Relaxed crystal structures

Bi2MgS4 (Fd-3m), relaxed in r2SCAN+rVV10:
{"group": "Fd-3m", "origin": 2, "cell": {"a": 11.312}, "sites": [["Bi", "16c", 0, 0, 0], ["Mg", "8b", 0.375, 0.375, 0.375], ["S", "32e", 0.2484, 0.2484, 0.2484]]}

Ba9Bi2S6 (P-31m), relaxed in r2SCAN+rVV10:
{"group": "P-31m", "cell": {"a": 8.017, "c": 11.719}, "sites": [["Bi", "2c", "1/3", "2/3", 0], ["Ba", "6k", 0.3506, 0, 0.1934], ["Ba", "1b", 0, 0, 0.5], ["Ba", "2d", "1/3", "2/3", 0.5], ["S", "6k", 0.6703, 0, 0.3461]]}

La3BiS3 (P213), relaxed in r2SCAN+rVV10:
{"group": "P2_13", "cell": {"a": 9.078}, "sites": [["Bi", "4a", 0.3272, 0.3272, 0.3272], ["S", "4a", 0.0668, 0.0668, 0.0668], ["S", "4a", 0.5751, 0.5751, 0.5751], ["S", "4a", 0.8191, 0.8191, 0.8191], ["La", "12b", 0.9917, 0.2469, 0.3657]]}

Ac3BiS3 (P213), relaxed in r2SCAN+rVV10:
{"group": "P2_13", "cell": {"a": 9.389}, "sites": [["Bi", "4a", 0.3279, 0.3279, 0.3279], ["S", "4a", 0.0675, 0.0675, 0.0675], ["S", "4a", 0.5762, 0.5762, 0.5762], ["S", "4a", 0.818, 0.818, 0.818], ["Ac", "12b", 0.9924, 0.2467, 0.3665]]}

Ac3BiS3 (Cc), no spin, relaxed in r2SCAN+rVV10:
{"group": "Cc", "cell": {"a": 9.376, "b": 13.526, "c": 7.966, "beta": 125.68}, "sites": [["Bi", "4a", 0.575, 0.0776, 0], ["S", "4a", 0.0037, -0.0034, 0.1515], ["S", "4a", 0.5983, 0.2519, 0.3545], ["S", "4a", 0.8146, 0.68, 0.4856], ["Ac", "4a", 0.951, 0.1839, 0.388], ["Ac", "4a", 0.2936, 0.0699, 0.1204], ["Ac", "4a", 0.7546, 0.8692, 0.2472]]}

Ac3BiS3 (Cc), relaxed in r2SCAN+rVV10:
{"group": "Cc", "cell": {"a": 9.377, "b": 13.532, "c": 7.965, "beta": 125.68}, "sites": [["Bi", "4a", 0.575, 0.0776, 0], ["S", "4a", 0.0037, -0.0033, 0.1517], ["S", "4a", 0.5984, 0.2518, 0.3546], ["S", "4a", 0.8148, 0.6804, 0.4856], ["Ac", "4a", 0.9512, 0.1839, 0.3881], ["Ac", "4a", 0.2938, 0.0701, 0.1208], ["Ac", "4a", 0.7548, 0.8693, 0.2474]]}

Ca7Bi2S10 (P1), relaxed in r2SCAN:
{"group": "P1", "cell": {"a": 7.013, "b": 6.996, "c": 11.458, "alpha": 65.98, "beta": 65.81, "gamma": 80.07}, "sites": [["Bi", "1a", 0, 0, 0], ["Bi", "1a", 0.023, 0.0144, 0.4799], ["Ca", "1a", 0.4093, 0.8148, 0.6813], ["Ca", "1a", 0.5979, 0.2199, 0.2783], ["Ca", "1a", 0.5974, 0.208, 0.7883], ["Ca", "1a", 0.2161, 0.4135, 0.0791], ["Ca", "1a", 0.2053, 0.4211, 0.5787], ["Ca", "1a", 0.8028, 0.6142, 0.3797], ["Ca", "1a", 0.8018, 0.6156, 0.8847], ["S", "1a", 0.989, 0.0183, 0.2276], ["S", "1a", 0.0041, 0.0159, 0.721], ["S", "1a", 0.4019, 0.8156, 0.9245], ["S", "1a", 0.4001, 0.8179, 0.4396], ["S", "1a", 0.6169, 0.2275, 0.026], ["S", "1a", 0.6025, 0.2187, 0.5301], ["S", "1a", 0.2054, 0.4141, 0.8308], ["S", "1a", 0.1935, 0.3949, 0.3394], ["S", "1a", 0.8257, 0.6124, 0.1286], ["S", "1a", 0.8035, 0.6054, 0.633]]}

Ca7Bi2S10 (C2/m), no spin, relaxed in r2SCAN+rVV10:
{"group": "C2/m", "cell": {"a": 12.696, "b": 5.672, "c": 12.773, "beta": 90.19}, "sites": [["Bi", "4i", 0.9062, 0, 0.2836], ["Ca", "4i", 0.6934, 0, 0.909], ["Ca", "4i", 0.5959, 0, 0.1912], ["Ca", "4i", 0.1986, 0, 0.4035], ["Ca", "2d", 0, 0.5, 0.5], ["S", "2b", 0, 0.5, 0], ["S", "2c", 0, 0, 0.5], ["S", "4i", 0.3981, 0, 0.2983], ["S", "4i", 0.2044, 0, 0.8948], ["S", "4i", 0.101, 0, 0.2089], ["S", "4i", 0.6969, 0, 0.4004]]}

Sr7Bi2S10 (C2), no spin, relaxed in r2SCAN+rVV10:
{"group": "C2", "cell": {"a": 13.221, "b": 5.982, "c": 13.422, "beta": 90.83}, "sites": [["Bi", "4c", 0.9046, 0.022, 0.2843], ["Sr", "4c", 0.6964, 0.0015, 0.909], ["Sr", "4c", 0.5935, 0.0001, 0.1938], ["Sr", "4c", 0.1973, -0.0038, 0.4037], ["Sr", "2b", 0, 0.495, 0.5], ["S", "2a", 0, 0.5012, 0], ["S", "2b", 0, -0.004, 0.5], ["S", "4c", 0.3956, 0.9639, 0.2978], ["S", "4c", 0.2021, 0.0027, 0.8878], ["S", "4c", 0.09, 0.0016, 0.2108], ["S", "4c", 0.6986, -0.0031, 0.3984]]}

Sr7Bi2S10 (C2), relaxed in r2SCAN+rVV10:
{"group": "C2", "cell": {"a": 13.22, "b": 5.982, "c": 13.423, "beta": 90.82}, "sites": [["Bi", "4c", 0.9047, 0.022, 0.2843], ["Sr", "4c", 0.6964, 0.0015, 0.909], ["Sr", "4c", 0.5935, 0.0002, 0.1938], ["Sr", "4c", 0.1973, -0.0037, 0.4037], ["Sr", "2b", 0, 0.4949, 0.5], ["S", "2a", 0, 0.5013, 0], ["S", "2b", 0, -0.0041, 0.5], ["S", "4c", 0.3956, 0.9639, 0.2978], ["S", "4c", 0.2021, 0.0027, 0.8877], ["S", "4c", 0.0901, 0.0016, 0.2109], ["S", "4c", 0.6987, -0.0031, 0.3984]]}

Ca7Bi2S10 (P-1), relaxed in r2SCAN:
{"group": "P-1", "cell": {"a": 6.963, "b": 8.069, "c": 9.065, "alpha": 77.12, "beta": 75.25, "gamma": 73.74}, "sites": [["Bi", "2i", 0.1898, 0.2894, 0.6212], ["Ca", "2i", 0.4065, 0.1018, 0.1932], ["Ca", "2i", 0.202, 0.7974, 0.6107], ["Ca", "2i", 0.3951, 0.6048, 0.195], ["Ca", "1c", 0, 0.5, 0], ["S", "2i", 0.3143, 0.688, 0.8953], ["S", "2i", 0.3046, 0.2016, 0.8942], ["S", "2i", 0.1011, 0.8949, 0.3146], ["S", "2i", 0.9059, 0.5948, 0.702], ["S", "1f", 0.5, 0, 0.5], ["S", "1h", 0.5, 0.5, 0.5]]}

Ca6Bi2S9 (C2/c), relaxed in r2SCAN:
{"group": "C2/c", "cell": {"a": 13.343, "b": 12.162, "c": 11.439, "beta": 115.18}, "sites": [["Bi", "4e", 0, 0.989, 0.25], ["Bi", "4e", 0, 0.347, 0.25], ["Ca", "8f", 0.1718, 0.1695, 0.0847], ["Ca", "8f", 0.1607, 0.5017, 0.081], ["Ca", "8f", 0.164, 0.8281, 0.0838], ["S", "4a", 0, 0, 0], ["S", "8f", 0.003, 0.3321, 0.0075], ["S", "8f", 0.168, 0.1654, 0.3325], ["S", "8f", 0.1729, 0.4915, 0.3372], ["S", "8f", 0.1688, 0.8422, 0.3362]]}

Ca6Bi2S9 (C2/c), no spin, relaxed in r2SCAN+rVV10:
{"group": "C2/c", "cell": {"a": 13.291, "b": 12.102, "c": 11.384, "beta": 115.17}, "sites": [["Bi", "4e", 0, 0.9892, 0.25], ["Bi", "4e", 0, 0.3469, 0.25], ["Ca", "8f", 0.1717, 0.1695, 0.0844], ["Ca", "8f", 0.1607, 0.5015, 0.0811], ["Ca", "8f", 0.164, 0.8282, 0.0841], ["S", "4a", 0, 0, 0], ["S", "8f", 0.0029, 0.3321, 0.0064], ["S", "8f", 0.1678, 0.1655, 0.3327], ["S", "8f", 0.1728, 0.4924, 0.3371], ["S", "8f", 0.1687, 0.8413, 0.3358]]}

Ca6Bi2S9 (C2/c), relaxed in r2SCAN+rVV10:
{"group": "C2/c", "cell": {"a": 13.294, "b": 12.101, "c": 11.385, "beta": 115.18}, "sites": [["Bi", "4e", 0, 0.989, 0.25], ["Bi", "4e", 0, 0.3469, 0.25], ["Ca", "8f", 0.1717, 0.1695, 0.0846], ["Ca", "8f", 0.1609, 0.5016, 0.0811], ["Ca", "8f", 0.164, 0.8282, 0.084], ["S", "4a", 0, 0, 0], ["S", "8f", 0.003, 0.3321, 0.0065], ["S", "8f", 0.1677, 0.1656, 0.3327], ["S", "8f", 0.1728, 0.4924, 0.3371], ["S", "8f", 0.1686, 0.8413, 0.3359]]}

Ca6Bi2S9 (Cmcm), relaxed in r2SCAN+rVV10:
{"group": "Cmcm", "cell": {"a": 3.972, "b": 13.286, "c": 30.598}, "sites": [["Ca", "4a", 0, 0, 0], ["Ca", "8f", 0, 0.7272, 0.0562], ["Ca", "8f", 0, 0.4555, 0.1124], ["Bi", "8f", 0, 0.1858, 0.1739], ["Ca", "4c", 0, 0.9397, 0.25], ["S", "8f", 0, 0.3637, 0.0281], ["S", "8f", 0, 0.091, 0.0841], ["S", "8f", 0, 0.8186, 0.1404], ["S", "8f", 0, 0.5451, 0.194], ["S", "4c", 0, 0.2883, 0.25]]}

Ca6Bi2S9 (P-31m), relaxed in r2SCAN+rVV10:
{"group": "P-31m", "cell": {"a": 6.969, "c": 9.827}, "sites": [["Bi", "2c", "1/3", "2/3", 0], ["S", "6k", 0.3467, 0, 0.1696], ["S", "1b", 0, 0, 0.5], ["S", "2d", "1/3", "2/3", 0.5], ["Ca", "6k", 0.6703, 0, 0.3335]]}

Ca6Bi2S9 (P-3m1), relaxed in r2SCAN+rVV10:
{"group": "P-3m1", "cell": {"a": 4.016, "c": 29.176}, "sites": [["Ca", "2c", 0, 0, 0.1683], ["Ca", "2d", "1/3", "2/3", 0.0561], ["Ca", "2d", "1/3", "2/3", 0.7195], ["Bi", "2d", "1/3", "2/3", 0.4011], ["S", "1a", 0, 0, 0], ["S", "2c", 0, 0, 0.3358], ["S", "2d", "1/3", "2/3", 0.2244], ["S", "2d", "1/3", "2/3", 0.5502], ["S", "2d", "1/3", "2/3", 0.8878]]}
